Relaxed structures from a DFT study of an O vacancy near the interface of amorphous Al2O3 on amorphous InGaZnO4

They can include metastable forms and reference structures, such as a clean host or a free molecule. Learned potentials proposed many of the starting structures, and made any amorphous part.

A periodic cell (Al52Ga20In20O157Zn20), relaxed in r2SCAN:
269
Lattice="11 0 0 0 11 0 0 0 25.6374" pbc="T T T"
O 7.58 9.479 0.22
O 0.281 9.912 0.242
Ga 8.297 3.744 0.319
In 2.57 3.937 0.5
Zn 6.94 0.247 0.675
Zn 3.552 0.527 0.673
O 5.712 7.186 0.669
Ga 5.692 5.297 1.085
O 8.972 5.316 1.103
In 3.58 7.507 1.08
O 1.391 7.712 1.131
In 9.413 9.081 1.057
O 5.848 3.214 1.179
In 10.951 6.135 1.172
O 3.837 5.38 1.312
O 3.081 2.185 1.642
O 9.066 2.65 1.623
Zn 10.97 2.881 1.644
O 3.345 9.8 1.593
O 0.399 0.96 1.746
Zn 1.467 9.632 1.844
O 0.927 4.452 2.18
O 5.824 0.265 2.349
O 9.637 7.528 2.534
O 8.795 10.579 2.483
Ga 5.793 2.095 2.572
O 6.389 5.539 2.875
Zn 8.44 5.797 2.963
Ga 10.369 0.288 3.101
O 4.3 7.684 3.096
Ga 2.836 2 3.438
Zn 8.841 2.855 3.528
O 0.397 9.707 3.496
In 4.272 9.861 3.491
O 1.048 6.696 3.694
O 7.145 2.059 3.842
O 4.59 2.66 3.889
Zn 4.99 4.672 3.987
Ga 1.33 4.852 3.973
Ga 10.728 7.957 3.971
O 2.893 0.333 4.157
In 7.383 10.894 4.152
O 9.338 4.534 4.268
Zn 2.868 7.097 4.267
In 6.02 7.302 4.326
O 1.627 2.985 4.366
O 10.094 1.448 4.503
O 6.018 9.374 4.483
O 3.2 5.166 4.561
O 7.921 6.88 5.015
Zn 1.59 10.15 5.041
O 2.954 8.805 5.133
Ga 5.726 2.395 5.493
O 6.165 4.204 5.545
O 8.762 10.046 5.514
Zn 0.11 2.935 5.669
O 10.649 8.095 5.768
O 0.844 4.891 5.895
O 6.602 0.881 5.983
In 8.264 4.973 5.978
O 5.038 6.781 6.152
In 2.783 4.015 6.37
In 9.76 0.533 6.524
O 4.138 2.28 6.565
In 8.673 8.213 6.615
Zn 0.287 6.516 6.748
O 0.823 10.723 6.731
In 3.857 8.262 6.948
O 9.708 2.618 7.04
Zn 2.705 0.88 7.08
O 1.49 2.497 7.171
O 4.128 10.365 7.322
Zn 5.631 5.362 7.429
O 9.408 6.275 7.399
O 1.726 7.673 7.626
In 6.348 10.765 7.677
O 7.421 4.425 7.812
O 7.017 8.752 7.798
Ga 0.804 9.29 7.93
O 3.975 4.427 8.064
O 8.403 0.401 8.174
In 8.07 2.544 8.536
Ga 4.373 2.641 8.49
O 10.095 9.031 8.621
O 6.044 1.924 8.75
In 0.244 3.036 8.804
Zn 8.556 5.487 9.044
O 3.33 1.153 9.101
O 4.171 8.287 9.056
Ga 3.858 10.174 9.238
O 5.849 6.035 9.321
O 1.94 9.768 9.369
O 10.965 1.074 9.474
Zn 2.228 7.553 9.588
O 9.433 3.783 9.662
In 6.278 8.069 9.657
O 5.696 10.349 9.784
O 1.675 3.946 9.972
In 9.376 10.924 10.018
Zn 1.663 0.542 10.137
Ga 9.956 7.885 10.14
O 8.288 7.042 10.222
Ga 4.617 5.133 10.384
O 0.454 6.905 10.378
Zn 6.16 1.149 10.575
O 8.079 1.489 10.602
O 3.169 6.392 10.789
Ga 3.027 3.114 11.069
O 9.734 9.348 11.306
O 2.217 1.524 11.639
In 1.196 5.311 11.607
In 9.187 2.845 11.747
O 3.401 9.378 11.788
O 5.417 5.898 12.036
Zn 7.489 6.266 11.973
Ga 4.225 7.479 11.96
O 5.895 8.461 11.956
O 5.224 1.233 12.219
O 10.95 3.682 12.28
O 8.113 4.534 12.396
Zn 4.99 10.324 12.415
O 2.835 4.21 12.539
O 10.158 1.063 12.724
Ga 0.987 1.346 12.98
Ga 9.798 8.94 13.113
O 8.308 7.743 13.221
Ga 2.3 9.141 13.287
O 0.558 8.304 13.412
Zn 4.34 4.874 13.45
O 3.262 7.393 13.501
Ga 5.949 2.03 13.678
O 7.807 2.179 13.745
O 0.602 5.629 13.651
Ga 6.694 8.433 13.758
O 1.573 10.802 13.844
O 5.881 3.829 14.022
O 6.255 10.196 14.05
Al 0.066 4.014 14.069
Al 7.753 4.066 14.058
O 0.974 2.518 14.351
Al 0.668 7.012 14.644
O 9.498 9.943 14.605
In 9.354 1.074 14.762
O 9.438 3.817 14.846
O 7.471 5.593 15.033
O 3.127 9.271 15.089
O 5.743 7.623 15.22
O 4.133 5.718 15.334
Al 3.656 7.541 15.314
O 5.328 1.453 15.364
O 10.228 7.262 15.614
Al 1.951 10.483 15.587
O 1.991 6.806 15.747
Al 6.204 10.938 15.658
O 3.083 3.422 15.826
Al 5.832 5.711 15.823
Al 8.664 6.505 16.029
Al 1.42 2.54 16.086
O 0.677 4.286 16.09
Al 2.464 5.073 16.08
Al 9.845 8.997 16.091
O 7.843 0.33 16.207
O 2.261 1.014 16.305
O 0.498 9.699 16.345
Al 4.61 2.773 16.398
O 8.195 8.252 16.354
O 10.541 1.886 16.482
Al 9.822 3.588 16.667
O 5.752 4.117 16.768
O 5.55 9.766 16.789
Al 6.524 8.229 16.93
O 8.079 2.828 17.239
O 8.935 5.166 17.19
O 3.972 7.689 17.289
O 6.645 6.402 17.37
Al 7.284 4.345 17.618
O 2.758 10.194 17.726
Al 7.907 1.167 17.762
Al 4.211 9.333 17.848
O 4.311 1.953 17.92
O 2.534 5.232 17.854
Al 2.653 1.071 18.141
O 1.552 2.597 18.06
Al 1.016 9.612 18.056
Al 2.743 6.899 18.326
O 10.326 3.531 18.497
O 10.185 9.113 18.506
O 6.495 0.549 18.642
Al 10.891 1.804 18.63
Al 1.161 4.325 18.629
O 1.381 7.975 18.552
O 6.752 8.517 18.712
O 0.871 0.22 18.827
O 9.325 0.829 18.753
O 0.125 5.77 18.877
Al 7.21 6.802 19.146
Al 9.465 5.068 19.206
O 7.474 4.762 19.33
O 8.95 6.857 19.33
Al 10.704 7.46 19.257
Al 5.132 1.536 19.465
O 4.566 9.364 19.638
Al 9.487 10.31 19.637
Al 6.393 9.987 19.787
O 3.349 0.921 19.89
O 3.461 6.76 19.944
O 1.874 4.262 20.342
O 0.448 1.928 20.444
O 5.956 6.407 20.353
O 5.999 2.822 20.454
O 8.004 10.182 20.507
Al 0.977 0.212 20.712
Al 4.849 7.782 20.743
Al 6.163 4.642 20.787
O 5.58 0.373 20.877
O 9.778 4.726 20.936
O 2.083 9.778 20.854
Al 3.769 10.503 20.94
O 0.12 7.497 20.988
Al 2.953 5.49 21.054
O 10.454 10.365 21.071
Al 1.297 3.014 21.473
O 6.205 8.793 21.468
O 4.38 4.587 21.636
Al 6.603 1.675 21.819
Al 0.06 5.801 21.803
Al 1.675 8.187 21.769
O 3.619 8.239 22.015
Al 7.599 9.627 22.135
O 1.827 6.289 22.157
O 8.273 2.35 22.25
O 7.198 4.864 22.304
Al 8.886 4.205 22.388
O 0.999 0.48 22.531
O 2.692 2.469 22.5
O 0.428 3.978 22.639
O 3.875 10.945 22.758
Al 4.144 3.382 22.917
Al 10.614 10.246 22.865
O 6.993 0.111 23.011
O 9.066 9.083 22.991
O 5.615 2.414 23.128
O 9.791 5.952 23.084
Al 2.47 0.863 23.304
O 0.772 8.864 23.275
O 5.033 6.436 23.625
Al 4.149 7.904 23.64
Al 6.587 5.756 23.718
Al 5.355 10.828 23.741
Al 9.282 7.469 23.765
Al 8.707 1.726 23.871
O 10.001 0.533 24.188
O 9.314 3.548 24.213
O 7.587 7.164 24.203
Al 0.101 3.936 24.336
O 5.362 9.123 24.257
O 4.057 3.475 24.688
O 2.832 8.047 24.771
O 2.148 0.536 24.965
Al 5.714 2.647 25.022
Al 1.047 8.393 25.012
O 6.694 4.603 25.106
O 5.199 0.81 25.229
O 7.505 1.952 25.182
O 0.997 5.149 25.219
O 10.27 7.663 25.232
Al 6.56 8.219 25.207
O 0.582 2.576 25.353
Al 0.442 0.742 25.506

A periodic cell (Al52Ga20In20O157Zn20, charge +2), relaxed in r2SCAN:
269
Lattice="11 0 0 0 11 0 0 0 25.6374" pbc="T T T"
O 7.556 9.462 0.237
O 0.266 9.907 0.246
Ga 8.306 3.716 0.31
In 2.576 3.928 0.512
Zn 6.955 0.236 0.714
Zn 3.552 0.526 0.69
O 5.691 7.184 0.701
In 9.395 9.073 1.041
Ga 5.696 5.292 1.079
O 8.965 5.297 1.089
In 10.934 6.124 1.147
In 3.566 7.481 1.126
O 5.849 3.217 1.184
O 1.383 7.706 1.168
O 3.841 5.351 1.386
O 9.08 2.648 1.648
O 3.075 2.167 1.695
Zn 10.986 2.895 1.656
O 3.293 9.873 1.722
O 0.396 0.961 1.755
Zn 1.421 9.631 1.842
O 0.917 4.486 2.207
O 5.809 0.272 2.42
O 9.597 7.513 2.53
O 8.724 10.601 2.455
Ga 5.749 2.111 2.569
O 6.374 5.564 2.891
Zn 8.406 5.791 2.918
Ga 10.293 0.324 3.058
O 4.255 7.702 3.152
Ga 2.809 2.028 3.484
Zn 8.825 2.903 3.53
O 0.307 9.714 3.47
In 4.203 9.896 3.591
O 1.025 6.719 3.792
O 7.105 2.134 3.861
O 4.565 2.712 3.888
Zn 4.927 4.719 3.938
Ga 1.314 4.877 4.002
Ga 10.66 7.95 3.968
In 7.308 10.905 4.135
O 9.312 4.585 4.285
Zn 2.841 7.126 4.347
O 1.575 3.017 4.367
In 5.972 7.327 4.367
O 2.861 0.446 4.457
O 10.05 1.47 4.485
O 3.176 5.188 4.644
O 5.93 9.407 4.603
Zn 1.433 10.065 5.013
O 7.869 6.951 5.062
O 2.918 8.867 5.184
Ga 5.797 2.486 5.42
O 8.687 10.059 5.484
O 6.122 4.312 5.569
Zn 0.123 2.94 5.673
O 10.624 8.157 5.771
O 6.551 0.925 5.978
O 0.845 4.904 5.985
In 8.232 5.051 5.975
O 4.954 6.827 6.215
In 9.7 0.545 6.456
O 4.168 2.395 6.503
In 2.782 4.115 6.482
Zn 2.757 0.899 6.555
In 8.63 8.264 6.627
Zn 0.259 6.564 6.737
O 0.736 10.76 6.685
In 3.842 8.368 6.999
O 9.761 2.606 7.056
O 1.589 2.469 7.167
Zn 5.62 5.389 7.439
O 9.389 6.332 7.401
O 4.02 10.54 7.419
O 1.707 7.733 7.616
In 6.321 10.817 7.673
O 7.426 4.458 7.826
O 6.966 8.808 7.818
Ga 0.749 9.335 7.861
O 8.37 0.446 8.131
Ga 4.414 2.545 8.344
O 4.01 4.368 8.325
In 8.084 2.582 8.536
O 10.038 9.077 8.564
In 0.243 2.931 8.746
O 6.074 1.958 8.751
Zn 8.614 5.49 9.035
O 4.118 8.376 9.11
O 5.764 6.119 9.29
O 1.895 9.786 9.341
Ga 3.805 10.277 9.319
O 10.906 1.044 9.546
O 3.441 1.42 9.484
O 9.485 3.789 9.646
Zn 2.17 7.646 9.585
In 6.246 8.138 9.68
O 5.661 10.421 9.766
O 1.647 3.815 10.02
In 9.263 10.912 9.965
Ga 9.887 7.915 10.055
O 0.363 6.889 10.223
O 8.239 7.063 10.179
Ga 4.497 5.308 10.33
Zn 1.397 0.258 10.376
Zn 6.129 1.196 10.596
O 8.055 1.513 10.597
Ga 2.862 2.651 10.847
O 3.018 6.429 10.834
O 9.766 9.365 11.25
O 4.077 3.862 11.442
In 1.052 5.323 11.427
O 2.071 1.302 11.76
In 9.18 2.838 11.76
O 3.335 9.455 11.783
Zn 7.491 6.276 11.94
Ga 4.179 7.598 11.944
O 5.857 8.586 11.931
O 5.404 6.082 11.973
O 5.207 1.236 12.243
O 10.889 3.804 12.271
O 8.05 4.522 12.337
Zn 4.97 10.359 12.465
O 10.117 1.092 12.772
Ga 9.8 8.881 13.046
O 8.271 7.747 13.135
Ga 0.908 1.222 13.158
Zn 4.55 4.896 13.28
O 0.567 8.218 13.275
Ga 2.287 9.156 13.333
O 3.26 7.442 13.489
O 1.046 5.513 13.566
Ga 5.962 2.014 13.697
Ga 6.682 8.452 13.742
O 7.823 2.194 13.757
O 5.905 3.81 14.014
Al 7.772 4.08 14.033
O 1.463 10.704 13.995
Al 0.146 4.045 14.069
O 6.266 10.213 14.068
O 1.162 2.607 14.25
Al 0.781 6.941 14.517
O 9.51 9.887 14.529
In 9.28 1.008 14.782
O 9.48 3.942 14.777
O 7.453 5.598 14.993
O 3.183 9.28 15.089
O 4.159 5.701 15.213
O 5.768 7.635 15.211
Al 3.693 7.541 15.31
O 5.341 1.451 15.382
O 10.258 7.168 15.39
O 2.019 6.82 15.726
Al 1.991 10.411 15.735
Al 6.188 10.925 15.691
O 3.108 3.422 15.824
Al 5.836 5.718 15.828
Al 8.72 6.436 15.946
Al 1.44 2.543 16.048
O 0.696 4.299 16.008
Al 2.489 5.077 16.042
Al 9.9 8.9 15.954
O 7.843 0.279 16.223
O 2.255 1.013 16.305
O 10.548 1.909 16.301
O 8.287 8.177 16.344
Al 4.621 2.773 16.417
O 0.478 9.615 16.392
Al 9.828 3.58 16.62
O 5.759 4.122 16.761
O 5.57 9.731 16.808
Al 6.604 8.222 16.94
O 8.09 2.805 17.179
O 8.945 5.149 17.155
O 3.977 7.651 17.272
O 6.643 6.403 17.37
Al 7.303 4.327 17.604
O 2.737 10.147 17.659
Al 7.926 1.156 17.768
O 2.538 5.218 17.821
Al 4.21 9.294 17.843
O 4.307 1.943 17.928
O 1.534 2.593 18.044
Al 2.643 1.064 18.145
Al 0.977 9.569 18.122
Al 2.759 6.873 18.335
O 10.321 3.503 18.461
O 6.509 0.549 18.642
Al 1.191 4.318 18.641
O 1.399 7.936 18.585
O 10.227 9.093 18.646
O 9.363 0.823 18.74
Al 10.917 1.81 18.717
O 6.818 8.517 18.715
O 0.907 0.219 18.84
O 0.137 5.737 18.899
Al 7.233 6.787 19.146
Al 9.477 5.032 19.226
O 7.495 4.723 19.318
O 8.967 6.812 19.35
Al 10.712 7.43 19.309
Al 5.134 1.519 19.471
O 4.576 9.337 19.625
Al 9.492 10.317 19.681
Al 6.408 9.973 19.792
O 3.352 0.885 19.883
O 3.488 6.732 19.945
O 1.915 4.24 20.343
O 5.98 6.388 20.35
O 0.474 1.924 20.477
O 5.997 2.803 20.466
O 8.004 10.218 20.536
Al 1.002 0.197 20.743
Al 4.867 7.76 20.75
Al 6.175 4.623 20.787
O 5.578 0.351 20.879
O 2.092 9.754 20.863
O 9.799 4.682 20.954
O 0.123 7.464 21.035
Al 3.784 10.477 20.952
Al 2.978 5.477 21.069
O 10.459 10.394 21.109
Al 1.337 3.01 21.494
O 6.222 8.781 21.462
O 4.404 4.582 21.66
Al 6.602 1.656 21.826
Al 0.079 5.77 21.835
Al 1.685 8.164 21.786
O 3.635 8.223 22.026
O 1.853 6.272 22.173
Al 7.606 9.62 22.151
O 8.27 2.334 22.259
O 7.203 4.851 22.308
Al 8.882 4.181 22.396
O 2.72 2.45 22.514
O 1.024 0.465 22.558
O 0.476 3.98 22.656
O 3.891 10.928 22.775
Al 4.16 3.375 22.936
Al 10.627 10.237 22.888
O 7 0.103 23.033
O 9.073 9.07 23.007
O 9.798 5.92 23.108
O 5.622 2.392 23.151
Al 2.495 0.849 23.326
O 0.789 8.852 23.294
Al 6.592 5.744 23.719
O 5.037 6.431 23.668
Al 4.148 7.897 23.661
Al 9.284 7.448 23.767
Al 5.365 10.819 23.768
Al 8.702 1.699 23.873
O 10.011 0.528 24.204
O 9.33 3.52 24.217
O 7.59 7.147 24.222
Al 0.113 3.93 24.342
O 5.361 9.114 24.27
O 4.063 3.464 24.712
O 2.845 8.053 24.82
O 2.157 0.526 24.989
Al 5.724 2.637 25.032
Al 1.052 8.386 25.025
O 6.697 4.591 25.11
O 7.516 1.943 25.204
O 1.012 5.144 25.23
O 10.275 7.65 25.24
Al 6.547 8.196 25.215
O 5.212 0.796 25.271
O 0.606 2.581 25.375
Al 0.445 0.744 25.508

A periodic cell (Al52Ga20In20O157Zn20, charge +1, net moment 1 μB), relaxed in r2SCAN:
269
Lattice="11 0 0 0 11 0 0 0 25.6374" pbc="T T T"
O 7.568 9.47 0.212
O 0.278 9.911 0.231
Ga 8.308 3.732 0.319
In 2.574 3.932 0.511
Zn 3.573 0.524 0.707
O 5.693 7.176 0.672
Zn 7.002 0.246 0.766
In 9.403 9.083 1.031
Ga 5.694 5.286 1.085
O 8.958 5.317 1.088
In 3.572 7.493 1.124
O 5.852 3.22 1.183
In 10.937 6.133 1.152
O 1.389 7.714 1.155
O 3.839 5.363 1.355
O 9.093 2.663 1.64
O 0.391 0.965 1.746
O 3.103 2.173 1.699
Zn 10.998 2.903 1.676
O 3.291 9.864 1.715
Zn 1.416 9.635 1.849
O 0.94 4.501 2.172
O 5.784 0.288 2.415
O 8.692 10.638 2.404
O 9.595 7.536 2.513
Ga 5.708 2.128 2.582
O 6.366 5.556 2.882
Zn 8.399 5.818 2.933
Ga 10.266 0.338 3.042
O 4.255 7.698 3.145
Ga 2.796 2.042 3.488
Zn 8.794 2.924 3.521
O 0.284 9.735 3.457
In 4.176 9.896 3.604
O 7.082 2.15 3.849
O 1 6.713 3.756
O 4.544 2.723 3.922
Zn 4.93 4.734 3.973
Ga 1.301 4.875 3.994
Ga 10.656 7.963 3.959
In 7.28 10.935 4.129
O 1.491 3.006 4.282
O 9.322 4.596 4.27
Zn 2.821 7.114 4.316
In 5.965 7.331 4.376
O 2.853 0.465 4.461
O 10.008 1.485 4.458
O 3.155 5.178 4.638
O 5.919 9.415 4.594
O 7.878 6.939 5.021
Zn 1.402 10.111 5.023
O 2.86 8.864 5.132
Ga 5.775 2.513 5.464
O 8.666 10.083 5.458
Zn 0.107 2.953 5.637
O 6.134 4.329 5.572
O 10.615 8.175 5.758
O 6.579 0.971 5.992
O 0.838 4.92 5.981
In 8.24 5.039 5.978
O 4.927 6.803 6.211
In 9.648 0.601 6.429
Zn 2.801 0.941 6.562
O 4.176 2.471 6.584
In 2.784 4.181 6.554
In 8.617 8.273 6.582
Zn 0.261 6.586 6.742
O 0.676 10.807 6.678
O 9.696 2.707 7.009
In 3.805 8.363 6.951
O 1.566 2.5 7.124
O 4.09 10.507 7.272
O 9.385 6.355 7.39
Zn 5.599 5.411 7.495
O 1.679 7.768 7.602
In 6.355 10.81 7.652
O 7.388 4.512 7.845
O 6.97 8.796 7.78
Ga 0.713 9.37 7.842
O 8.381 0.52 8.139
Ga 4.332 2.513 8.477
O 3.992 4.346 8.504
In 8.027 2.634 8.565
In 0.184 3.116 8.626
O 9.995 9.178 8.571
O 6.031 1.982 8.827
Zn 8.581 5.562 9.022
O 4.095 8.447 9.063
Ga 3.835 10.343 9.183
O 3.339 1.204 9.304
O 5.657 6.16 9.327
O 1.854 9.86 9.293
O 9.445 3.881 9.649
Zn 2.167 7.835 9.59
O 10.883 1.339 9.704
In 6.213 8.165 9.654
O 5.705 10.409 9.739
O 1.525 4.118 9.875
In 9.344 0.001 9.955
Zn 1.579 0.58 10.069
Ga 9.792 8.023 10.051
O 0.322 7.09 10.223
O 8.188 7.097 10.189
Ga 4.335 5.295 10.32
Zn 6.188 1.153 10.625
O 8.098 1.574 10.62
O 2.979 6.576 10.822
Ga 2.087 3.098 11.327
O 9.682 9.431 11.285
In 1.048 5.648 11.453
O 2.073 1.35 11.746
In 9.387 2.883 11.65
O 3.599 4.082 11.68
Zn 7.455 6.222 11.917
O 3.352 9.413 11.857
O 5.397 6.017 11.952
Ga 4.212 7.587 11.968
O 5.868 8.564 11.958
O 0.321 3.673 12.158
O 5.262 1.228 12.266
O 8.298 4.547 12.355
Zn 4.964 10.362 12.47
O 10.137 1.173 12.811
Ga 9.784 8.876 13.05
Ga 0.938 1.121 13.159
O 8.289 7.709 13.159
Zn 4.461 4.885 13.298
O 0.555 8.197 13.318
Ga 2.295 9.09 13.353
O 3.27 7.345 13.505
O 0.85 5.567 13.563
Ga 5.975 2.047 13.708
Ga 6.698 8.433 13.732
O 7.816 2.192 13.831
O 5.956 3.869 13.933
Al 7.861 4.049 14.004
O 1.491 10.648 14.023
Al 0.247 3.984 14.083
O 6.281 10.183 14.083
O 1.232 2.527 14.262
O 9.537 9.903 14.533
Al 0.738 6.946 14.6
O 9.575 3.84 14.743
In 9.289 1.03 14.793
O 7.535 5.549 14.995
O 3.183 9.209 15.111
O 5.783 7.578 15.202
O 4.177 5.653 15.257
Al 3.711 7.482 15.316
O 5.369 1.443 15.391
O 10.255 7.186 15.501
O 2.032 6.76 15.739
Al 6.215 10.909 15.688
O 3.148 3.382 15.85
Al 5.887 5.648 15.768
Al 2.017 10.367 15.756
O 0.758 4.259 15.989
Al 8.702 6.455 16.012
Al 9.886 8.93 15.978
Al 1.491 2.493 16.064
Al 2.533 5.035 16.08
O 7.869 0.25 16.238
O 2.308 0.968 16.324
O 10.604 1.873 16.345
O 8.265 8.209 16.345
Al 4.653 2.731 16.444
O 0.488 9.607 16.411
Al 9.878 3.548 16.613
O 5.806 4.075 16.741
O 5.569 9.713 16.798
Al 6.581 8.191 16.92
O 8.995 5.109 17.148
O 8.139 2.771 17.18
O 6.715 6.358 17.328
O 4.008 7.613 17.289
Al 7.346 4.293 17.587
O 2.753 10.104 17.677
Al 7.947 1.127 17.776
O 2.564 5.184 17.852
Al 4.23 9.262 17.851
O 4.334 1.913 17.955
O 1.576 2.566 18.052
Al 0.995 9.542 18.136
Al 2.67 1.028 18.167
Al 2.78 6.845 18.349
O 10.364 3.482 18.461
O 6.53 0.517 18.648
O 1.415 7.905 18.583
O 9.383 0.799 18.749
Al 10.942 1.78 18.692
Al 1.214 4.283 18.667
O 6.799 8.47 18.702
O 10.246 9.073 18.657
O 0.929 0.197 18.842
O 0.164 5.71 18.912
Al 7.247 6.75 19.128
Al 9.501 5.004 19.219
O 7.518 4.692 19.304
O 8.984 6.787 19.318
Al 10.729 7.403 19.306
Al 5.157 1.48 19.492
O 4.589 9.309 19.632
Al 9.511 10.297 19.691
Al 6.42 9.934 19.793
O 3.369 0.848 19.901
O 3.503 6.709 19.961
O 5.993 6.352 20.328
O 1.931 4.217 20.361
O 0.492 1.909 20.466
O 6.021 2.772 20.471
O 8.018 10.174 20.529
Al 1.019 0.187 20.745
Al 6.19 4.592 20.786
Al 4.889 7.729 20.754
O 5.598 0.315 20.886
O 2.09 9.731 20.856
O 9.807 4.667 20.951
O 0.13 7.447 21.033
Al 3.793 10.43 20.972
Al 2.993 5.455 21.083
O 10.472 10.392 21.117
Al 1.343 2.986 21.506
O 6.247 8.741 21.456
O 4.42 4.552 21.652
Al 6.621 1.629 21.841
Al 0.089 5.755 21.836
Al 1.689 8.152 21.788
O 3.651 8.239 22.015
O 1.866 6.265 22.173
Al 7.615 9.6 22.154
O 8.285 2.321 22.265
O 7.213 4.838 22.303
Al 8.893 4.174 22.4
O 2.732 2.44 22.518
O 1.046 0.459 22.557
O 0.481 3.97 22.655
O 3.905 10.917 22.784
Al 4.176 3.357 22.94
Al 10.64 10.236 22.897
O 7.008 0.083 23.027
O 9.088 9.063 23.006
O 9.801 5.915 23.097
O 5.634 2.373 23.152
Al 2.513 0.842 23.336
O 0.8 8.848 23.288
O 5.042 6.423 23.609
Al 6.595 5.738 23.713
Al 4.16 7.894 23.653
Al 9.292 7.441 23.767
Al 5.38 10.815 23.784
Al 8.723 1.711 23.888
O 10.029 0.534 24.2
O 9.339 3.524 24.215
O 7.594 7.144 24.207
Al 0.121 3.934 24.346
O 5.375 9.104 24.259
O 4.072 3.455 24.709
O 2.855 8.048 24.804
O 2.174 0.531 24.997
Al 5.734 2.627 25.042
Al 1.062 8.384 25.024
O 6.699 4.586 25.1
O 7.528 1.943 25.207
O 1.012 5.162 25.211
O 10.284 7.652 25.23
Al 6.562 8.197 25.212
O 5.226 0.792 25.276
O 0.621 2.587 25.372
Al 0.462 0.75 25.515
